Relaxed surfaces of MnTc3O8 (P2)

Miller indices refer to the conventional cell with roughly a = 4.6 Å, b = 5.5 Å, c = 5.0 Å, beta = 90.3°. A slab's termination, or an adsorbate's site, needn't be the most stable one. Unless it was free, the lattice is the bulk crystal's, which may come from another functional.

A (111) slab (8 Mn, 64 O and 24 Tc atoms, net moment 2 μB), relaxed in r2SCAN with the first 40 atoms held:
96
Lattice="6.705 0 0 -0.788 12.9768 0 0 0 25.926" pbc="T T F"
O 2.03 6.434 10.775
O 4.989 12.923 10.775
O -0.074 4.607 10.95
O 2.885 11.095 10.95
Tc 1.873 4.545 11.339
Tc 4.832 11.033 11.339
Tc 0.394 1.34 11.363
Tc 3.353 7.829 11.363
O 3.82 4.229 11.575
O 0.074 10.718 11.575
O 1.876 2.6 11.778
O 4.835 9.088 11.778
Mn 3.747 2.34 11.967
Tc 5.226 5.6 11.976
Mn 0 8.828 11.967
Tc 1.479 12.088 11.976
O 5.617 2.294 12.285
O 1.87 8.783 12.285
O 3.614 0.51 12.517
O -0.133 6.999 12.517
O 0.921 0.241 12.963
O 3.879 6.729 12.963
O 1.716 4.924 13.274
O 4.675 11.413 13.274
O 5.777 4.7 13.646
O 2.03 11.188 13.646
O 3.673 2.872 13.822
O -0.074 9.361 13.822
Tc 5.62 2.81 14.211
Tc 0.394 6.094 14.235
Tc 1.873 9.299 14.211
Tc 3.353 12.583 14.235
O 0.862 2.495 14.446
O 3.82 8.983 14.446
O 5.623 0.865 14.65
O 1.876 7.354 14.65
Mn 0.788 0.605 14.838
Tc 2.267 3.865 14.848
Mn 3.747 7.094 14.838
Tc 5.226 10.354 14.848
O 2.864 3.873 6.746
O 1.039 8.458 7.519
O 4.622 1.95 7.656
O 5.134 8.05 7.942
O 2.107 1.583 8.016
Tc 3.25 3.098 8.164
O 2.94 6.437 8.176
O 5.886 12.911 8.203
Tc 4.737 6.337 8.491
Tc -0.331 9.36 8.541
Tc 0.969 12.836 8.505
O 4.766 4.351 8.628
O 0.063 5.893 8.56
O 1.037 10.867 8.603
O 3.026 12.401 8.596
Tc 1.457 7.31 8.997
Tc 5.158 0.832 9.1
Mn -0.029 4.037 9.077
Mn 2.955 10.539 9.053
O 1.944 3.984 9.373
O 4.881 10.457 9.362
O 2.784 8.702 9.634
O 6.553 2.215 9.654
O 3.879 1.974 10.095
O 0.13 8.415 10.117
O 1.727 0.156 10.373
O 4.689 6.642 10.361
O 2.698 0.587 15.266
O 5.657 7.067 15.315
O -0.13 11.772 15.414
O 3.62 5.268 15.527
O 0.921 5.005 15.778
O 3.877 11.499 15.782
O 1.659 9.848 16.1
O 5.479 3.278 16.167
O 5.769 9.51 16.532
O 2.751 3.049 16.581
O 0.668 1.117 16.698
Tc 2.61 1.136 17.086
Tc 5.588 7.586 17.138
Tc 0.31 10.973 17.28
Tc 3.932 4.592 17.351
O 3.914 7.818 17.512
Tc 5.885 2.171 17.57
O 4.552 0.817 17.72
O 1.689 12.247 17.692
Mn 0.696 4.827 17.804
O 5.531 5.717 17.761
Mn 3.762 11.677 17.792
Tc 1.679 9.256 17.901
O 2.58 5.312 18.224
O 0.438 7.867 18.231
O 5.715 11.478 18.332
O 0.536 2.885 18.517
O 4.608 3.322 18.486
O 2.931 10.069 18.79

A (100) slab (6 Mn, 48 O and 18 Tc atoms, net moment 2 μB), relaxed in r2SCAN:
72
Lattice="5.029 0 0 0 11.1077 0 0 0 27.8582" pbc="T T F"
O 0.345 5.939 7.992
O 0.405 0.361 8.085
Mn 4.591 4.244 8.142
O 3.543 7.992 8.067
O 2.918 10.772 8.074
O 3.669 2.531 8.248
O 2.91 5.061 8.222
O 1.111 8.601 8.211
O 1.019 3.135 8.266
Tc 2.046 6.779 8.418
Tc 2.639 9.506 9.078
Tc 0.149 1.571 9.154
Tc 4.934 7.435 9.336
Tc 2.512 3.529 9.513
O 4.136 9.004 10.242
O 1.701 1.939 10.331
O 1.789 7.52 10.251
O 4.279 3.556 10.433
O 4.237 0.58 10.568
O 4.187 6.171 10.637
O 1.711 10.374 10.562
O 1.574 4.825 10.673
Mn 0.031 10.23 11.636
Tc 2.553 0.704 11.684
Mn 5.016 4.701 11.698
Tc 2.51 6.281 11.7
O 0.927 0.702 12.716
O 3.434 4.869 12.724
O 0.831 6.146 12.692
O 3.412 10.414 12.746
O 3.387 2.097 12.846
O 0.838 3.479 12.815
O 0.862 8.932 12.78
O 3.381 7.603 12.862
Tc 0.036 1.967 13.889
Tc 2.531 3.56 13.947
Tc 0.029 7.499 13.921
Tc 2.535 9.114 13.901
O 1.693 2.107 15.017
O 4.172 3.396 15.01
O 1.681 7.62 15.015
O 4.182 8.927 14.962
O 4.29 0.661 15.14
O 1.709 10.448 15.14
O 1.661 4.889 15.19
O 4.245 6.179 15.193
Tc 2.611 0.776 16.148
Mn 0.106 10.254 16.134
Mn 0.056 4.707 16.217
Tc 2.579 6.321 16.182
O 3.551 10.436 17.185
O 1.032 0.816 17.285
O 3.466 4.877 17.293
O 0.999 6.336 17.395
O 3.49 7.569 17.536
O 0.879 9.195 17.529
O 3.343 2.043 17.598
O 0.943 3.644 17.601
Tc 2.665 9.168 18.375
Tc 0.193 2.009 18.482
Tc 0.024 7.26 18.704
Tc 2.491 4.089 18.797
Tc 3.142 1.324 19.442
O 4.016 3.164 19.642
O 4.156 8.784 19.625
O 2.279 10.717 19.639
O 1.628 2.54 19.712
O 1.508 8.157 19.668
Mn 0.586 9.905 19.703
O 2.232 5.33 19.824
O 4.722 6.051 19.771
O 4.849 0.496 19.853

A (111) slab (8 Mn, 64 O and 24 Tc atoms), relaxed in r2SCAN with the first 38 atoms held:
96
Lattice="6.705 0 0 -0.788 12.9768 0 0 0 25.6149" pbc="T T F"
O 2.885 6.341 10.639
O 5.843 12.83 10.639
Tc 4.832 6.279 11.028
Tc 1.085 12.768 11.028
Tc 3.353 3.075 11.052
Tc -0.394 9.563 11.052
O 0.074 5.964 11.264
O 3.032 12.452 11.264
O 4.835 4.334 11.467
O 1.088 10.823 11.467
Tc 5.226 0.846 11.665
Mn 0 4.074 11.656
Tc 1.479 7.334 11.665
Mn 2.958 10.563 11.656
O 1.87 4.029 11.974
O 4.829 10.517 11.974
O -0.133 2.245 12.206
O 2.826 8.733 12.206
O 3.879 1.975 12.652
O 0.133 8.464 12.652
O 1.716 0.17 12.963
O 4.675 6.659 12.963
O 2.03 6.434 13.335
O 4.989 12.923 13.335
O -0.074 4.607 13.511
O 2.885 11.095 13.511
Tc 0.394 1.34 13.924
Tc 1.873 4.545 13.899
Tc 3.353 7.829 13.924
Tc 4.832 11.033 13.899
O 3.82 4.229 14.135
O 0.074 10.718 14.135
O 1.876 2.6 14.339
O 4.835 9.088 14.339
Mn 3.747 2.34 14.527
Tc 5.226 5.6 14.537
Mn 0 8.828 14.527
Tc 1.479 12.088 14.537
O 1.07 3.68 7.15
O 4.028 10.168 7.149
O 5.163 3.258 7.626
O 1.416 9.746 7.626
O 2.952 1.657 7.84
O 5.91 8.145 7.84
O 0.093 1.157 8.235
Tc 4.748 1.554 8.186
Tc 6.427 4.555 8.227
O 3.051 7.646 8.235
Tc 1.001 8.042 8.186
Tc 2.681 11.043 8.227
O 1.077 6.068 8.296
O 4.036 12.556 8.296
Tc 1.466 2.576 8.668
Mn 3 5.778 8.731
Tc 4.424 9.064 8.668
Mn 5.958 12.266 8.731
O 4.913 5.679 9.044
O 1.167 12.167 9.044
O 2.804 3.945 9.323
O 5.763 10.434 9.323
O 0.139 3.631 9.826
O 3.098 10.12 9.826
O 4.693 1.883 10.049
O 0.946 8.372 10.049
O 2.055 1.683 10.434
O 5.013 8.171 10.434
O 5.639 2.305 14.909
O 1.892 8.793 14.909
O 3.636 0.501 15.138
O -0.111 6.989 15.138
O 0.909 0.246 15.442
O 3.867 6.734 15.442
O 1.674 5.004 15.821
O 4.633 11.493 15.821
O 5.763 4.728 16.212
O 2.016 11.217 16.212
O 3.677 2.888 16.406
O -0.07 9.377 16.406
Tc 5.659 2.819 16.744
Tc 1.913 9.307 16.744
Tc 0.212 6.229 16.975
Tc 3.17 12.717 16.975
O 0.827 2.488 17.235
O 3.786 8.977 17.235
Tc 2.257 3.985 17.278
Tc 5.216 10.474 17.278
O 5.483 0.976 17.432
O 1.737 7.464 17.432
Mn 0.738 0.498 17.453
Mn 3.697 6.987 17.453
O 2.64 0.553 17.848
O 5.598 7.042 17.848
O 3.534 5.195 17.93
O -0.213 11.683 17.93
O 0.836 4.987 18.172
O 3.794 11.476 18.171

A (110) slab (6 Mn, 48 O and 18 Tc atoms), relaxed in r2SCAN with the first 24 atoms held:
72
Lattice="5.029 0 0 -0.0676 14.262 0 0 0 23.9392" pbc="T T F"
O 3.372 0.883 10.704
O 1.591 4.449 10.725
O 3.338 8.014 10.704
O 1.557 11.58 10.725
Mn 0 3.707 11.447
Mn -0.034 10.838 11.447
Tc 0.017 0.156 11.458
O 0.846 1.992 11.534
O 4.208 5.453 11.534
Tc -0.017 7.287 11.458
O 0.813 9.123 11.534
O 4.175 12.584 11.534
O 3.438 3.16 12.326
O 1.657 6.705 12.33
O 3.404 10.291 12.326
O 1.624 13.835 12.33
Tc 2.514 4.924 12.427
Tc 2.481 12.055 12.427
Tc 2.531 1.395 12.456
Tc 2.498 8.526 12.456
O 0.821 4.165 13.134
O 0.787 11.296 13.134
O 4.216 0.621 13.236
O 4.183 7.752 13.236
O 3.341 3.77 7.133
O 3.307 10.9 7.134
O 1.547 0.082 7.303
O 1.513 7.213 7.303
O 4.152 1.116 7.955
O 0.773 4.703 8.01
Mn 4.995 6.482 7.996
O 4.119 8.246 7.955
O 0.739 11.835 8.01
Mn 4.962 13.613 7.996
Tc 4.779 2.983 8.093
Tc 4.745 10.114 8.093
Tc 2.427 0.571 8.848
O 1.601 2.358 8.763
O 3.328 5.949 8.818
Tc 2.394 7.702 8.848
O 1.568 9.489 8.763
O 3.294 13.08 8.818
Tc 2.51 4.146 8.85
Tc 2.476 11.277 8.85
O 4.131 3.39 9.818
O 0.835 7.032 9.776
O 4.097 10.521 9.818
O 0.802 14.163 9.776
O 3.491 5.219 14.126
O 3.458 12.35 14.126
O 1.734 1.64 14.35
O 1.7 8.771 14.35
Mn 0.142 0.816 14.935
Mn 0.108 7.947 14.935
Tc 0.063 4.509 15.077
Tc 0.029 11.64 15.076
O 1.003 6.294 15.238
O 0.97 13.425 15.238
O 4.398 2.607 15.328
O 4.364 9.738 15.328
O 1.844 3.914 15.806
O 1.81 11.045 15.806
O 3.652 0.319 15.916
Tc 2.851 5.64 15.857
O 3.618 7.45 15.916
Tc 2.818 12.771 15.857
Tc 2.666 2.102 15.991
Tc 2.632 9.233 15.991
O 4.303 4.839 16.816
O 4.27 11.97 16.816
O 2.224 1.903 17.565
O 2.19 9.035 17.565

A (221) slab (14 Mn, 112 O and 42 Tc atoms), relaxed in r2SCAN with the first 72 atoms held:
168
Lattice="10.9767 0 0 3.5834 13.8046 0 0 0 27.0018" pbc="T T F"
O 8.483 4.495 11.538
O 6.176 6.188 11.501
O 10.274 11.397 11.538
O 7.968 13.091 11.501
O 2.123 1.179 11.584
O 10.897 2.799 11.609
O 3.914 8.081 11.584
O 12.689 9.702 11.609
Mn 1.792 3.072 11.768
Tc 2.688 6.509 11.779
Mn 3.583 9.975 11.768
Tc 4.479 13.411 11.779
Tc 4.088 1.207 11.871
Tc 4.984 4.62 11.899
Tc 5.88 8.109 11.871
Tc 6.775 11.523 11.899
O 6.053 1.473 11.983
O 7.845 8.375 11.983
O 3.663 3.144 12.075
O 1.485 4.929 12.125
O 5.455 10.046 12.075
O 3.277 11.831 12.125
O 10.175 6.68 12.167
O 11.967 13.582 12.167
O 10.769 0.503 13.15
O 12.561 7.405 13.15
O 8.507 2.395 13.233
O 3.89 5.712 13.186
O 10.298 9.298 13.233
O 5.682 12.614 13.186
O 6.305 4.016 13.258
O 8.096 10.918 13.258
Tc 7.28 0.823 13.427
Mn 8.176 4.289 13.416
Tc 9.072 7.726 13.427
Mn 9.968 11.191 13.416
Tc 10.472 2.423 13.52
Tc 11.368 5.837 13.548
Tc 12.264 9.326 13.52
Tc 13.16 12.739 13.548
O 1.461 2.689 13.631
O 3.253 9.592 13.631
O 10.047 4.36 13.724
O 11.839 11.263 13.724
O 3.791 0.994 13.815
O 7.869 6.145 13.774
O 5.583 7.896 13.815
O 9.661 13.048 13.774
O 8.483 0.026 14.835
O 6.176 1.72 14.799
O 10.274 6.929 14.835
O 7.968 8.622 14.799
O 3.914 3.612 14.882
O 1.712 5.233 14.906
O 5.706 10.514 14.882
O 3.504 12.135 14.906
Tc 2.688 2.04 15.076
Mn 3.583 5.506 15.065
Tc 4.479 8.942 15.076
Mn 5.375 12.408 15.065
Tc 4.984 0.151 15.197
Tc 5.88 3.64 15.169
Tc 6.775 7.054 15.197
Tc 7.671 10.542 15.169
O 7.845 3.906 15.28
O 9.637 10.808 15.28
O 1.485 0.46 15.423
O 5.455 5.577 15.373
O 3.277 7.362 15.423
O 7.246 12.48 15.373
O 10.175 2.211 15.464
O 11.967 9.113 15.464
O 1.925 2.975 7.092
O 3.716 9.877 7.092
O 4.235 3.883 8.151
O 2.193 5.646 8.151
O 6.026 10.786 8.15
O 3.984 12.548 8.151
O 9.205 0.348 8.33
O 10.997 7.25 8.33
Mn 11.015 0.636 8.456
O 2.031 0.691 8.498
Tc 1.12 4.001 8.487
Mn 12.807 7.538 8.456
O 3.823 7.593 8.498
Tc 2.911 10.903 8.487
Tc 3.074 2.419 8.556
Tc 4.23 5.661 8.625
Tc 4.865 9.321 8.556
Tc 6.022 12.564 8.625
O 10.743 2.566 8.77
O 6.024 5.871 8.769
O 12.535 9.468 8.77
O 7.815 12.773 8.769
O 8.335 4.202 8.92
O 10.127 11.104 8.92
O 10.807 4.958 9.738
O 12.599 11.861 9.738
O 8.515 6.898 9.795
O 10.307 13.801 9.795
O 4.439 1.65 9.865
O 6.231 8.553 9.865
O 2.172 3.394 9.959
O 3.964 10.296 9.959
Mn 6.366 1.898 10.088
Tc 7.334 5.311 10.079
Tc 10.511 6.898 10.091
Mn 8.158 8.801 10.088
Tc 9.126 12.213 10.079
Tc 12.302 13.801 10.091
Tc 9.557 3.429 10.179
Tc 11.349 10.331 10.179
O 8.29 1.909 10.339
O 10.082 8.811 10.339
O 10.647 0.19 10.443
O 12.439 7.092 10.443
O 6.077 3.76 10.47
O 3.806 5.49 10.467
O 7.868 10.663 10.47
O 5.597 12.393 10.467
O 3.883 1.203 16.415
O 1.598 2.936 16.449
O 5.675 8.106 16.415
O 3.39 9.838 16.449
Tc 9.071 3.265 16.733
Tc 1.294 4.863 16.746
O 10.283 4.867 16.734
O 8.074 6.47 16.727
Tc 10.863 10.167 16.733
Tc 3.086 11.765 16.746
O 12.074 11.769 16.734
O 9.866 13.372 16.727
Mn 9.968 6.802 16.765
Mn 11.76 13.704 16.765
Tc 0.458 1.337 16.972
O 5.463 3.321 17.044
O 3.248 5.091 17.016
Tc 2.25 8.239 16.972
O 7.255 10.223 17.044
O 5.04 11.993 17.016
O 11.879 6.755 17.201
O 13.67 13.657 17.202
O 7.857 1.698 17.322
O 9.649 8.6 17.322
O 10.364 2.47 17.944
O 12.155 9.372 17.944
O 7.815 4.136 18.086
O 9.607 11.039 18.086
O 1.609 0.792 18.237
O 3.4 7.694 18.237
Mn 3.457 1.084 18.403
Tc 4.515 4.234 18.417
Mn 5.249 7.986 18.403
Tc 6.306 11.136 18.417
Tc 6.512 2.677 18.502
O 5.631 6.019 18.534
Tc 8.303 9.579 18.502
O 7.423 12.921 18.534
Tc 7.56 6.075 18.555
Tc 9.352 12.977 18.555
O 5.328 1.125 18.801
O 3.27 2.918 18.775
O 7.12 8.027 18.801
O 5.061 9.82 18.774
O 5.682 3.706 19.877
O 8.514 6.007 19.901
O 7.474 10.609 19.877
O 10.307 12.91 19.9

A (021) slab (10 Mn, 80 O and 30 Tc atoms), relaxed in r2SCAN with the first 40 atoms held:
120
Lattice="4.4729 0 0 0.1519 22.9784 0 0 0 25.8675" pbc="T T F"
O 3.458 1.723 11.333
O 3.516 10.478 11.296
O 3.533 13.212 11.333
O 3.592 21.967 11.296
O 3.361 4.672 11.355
O 3.331 7.533 11.353
O 3.437 16.161 11.355
O 3.407 19.023 11.353
O 1.033 0.411 12.082
O 1.109 11.901 12.082
O 1.053 3.326 12.218
O 1.188 6.139 12.165
O 1.256 9.018 12.173
O 1.129 14.815 12.218
O 1.264 17.628 12.165
O 1.332 20.507 12.173
Mn 0.038 4.786 12.881
Tc 2.312 10.522 12.897
Mn 0.114 16.275 12.881
Tc 2.388 22.011 12.897
Tc 0.019 1.83 13.034
Tc 0.095 13.319 13.034
Tc 2.293 7.552 13.075
Tc 2.369 19.041 13.075
O 3.478 3.391 13.727
O 3.554 14.88 13.727
O 3.293 0.446 13.784
O 3.495 6.125 13.764
O 3.399 9.074 13.786
O 3.369 11.936 13.784
O 3.571 17.614 13.764
O 3.474 20.564 13.786
O 1.071 4.814 14.513
O 1.147 16.303 14.513
O 1.218 1.931 14.604
O 1.091 7.728 14.649
O 1.226 10.541 14.596
O 1.294 13.42 14.604
O 1.167 19.218 14.649
O 1.302 22.03 14.596
O 0.548 5.919 7.046
O 0.624 17.408 7.046
O 1.468 0.251 7.271
O 1.544 11.74 7.271
O 1.089 3.122 7.419
O 1.176 8.823 7.357
O 1.165 14.611 7.419
O 1.252 20.312 7.357
Mn 4.48 7.517 7.99
Mn 4.556 19.006 7.99
Tc 0.148 4.55 8.13
Tc 0.224 16.039 8.13
Tc 2.145 1.722 8.21
Tc 2.151 10.171 8.219
Tc 2.221 13.211 8.21
Tc 2.227 21.661 8.219
O 3.397 6.097 8.831
O 3.473 17.586 8.831
O 3.36 0.299 8.91
O 3.338 3.276 8.873
O 3.476 8.836 8.911
O 3.436 11.788 8.91
O 3.414 14.766 8.873
O 3.552 20.326 8.911
O 1.179 4.638 9.707
O 1.255 16.127 9.707
O 1.094 1.76 9.784
O 1.098 7.482 9.777
O 1.105 10.427 9.787
O 1.17 13.25 9.784
O 1.174 18.971 9.777
O 1.181 21.916 9.787
Mn 4.423 0.358 10.468
Tc 2.287 6.144 10.451
Mn 4.499 11.847 10.468
Tc 2.363 17.633 10.451
Tc 2.295 3.178 10.609
Tc 4.526 8.898 10.6
Tc 2.371 14.668 10.609
Tc 4.602 20.387 10.6
Tc 2.275 3.427 15.3
Mn 0.097 9.189 15.305
Tc 2.351 14.916 15.3
Mn 0.173 20.678 15.305
Tc 2.23 0.466 15.519
Tc 0.102 6.231 15.483
Tc 2.306 11.955 15.519
Tc 0.178 17.72 15.483
O 3.306 1.968 16.176
O 3.359 4.83 16.219
O 3.481 7.757 16.182
O 3.534 10.532 16.21
O 3.382 13.457 16.176
O 3.435 16.319 16.219
O 3.558 19.247 16.182
O 3.61 22.021 16.21
O 1.064 9.248 16.987
O 1.14 20.737 16.987
O 1.147 0.593 17.149
O 1.249 3.506 17.085
O 1.225 6.281 17.082
O 1.223 12.083 17.149
O 1.325 14.995 17.085
O 1.301 17.77 17.082
Tc 2.34 7.879 17.694
Tc 2.416 19.368 17.693
Mn 0.09 2.089 17.798
Mn 0.166 13.578 17.798
Tc 2.514 4.738 17.936
Tc 4.39 10.663 17.9
Tc 2.59 16.228 17.936
Tc 4.466 22.152 17.9
O 3.087 6.343 18.641
O 3.267 9.298 18.553
O 3.163 17.832 18.641
O 3.343 20.787 18.553
O 3.556 3.496 18.698
O 3.632 14.985 18.698
O 3.822 0.667 18.83
O 3.898 12.156 18.83
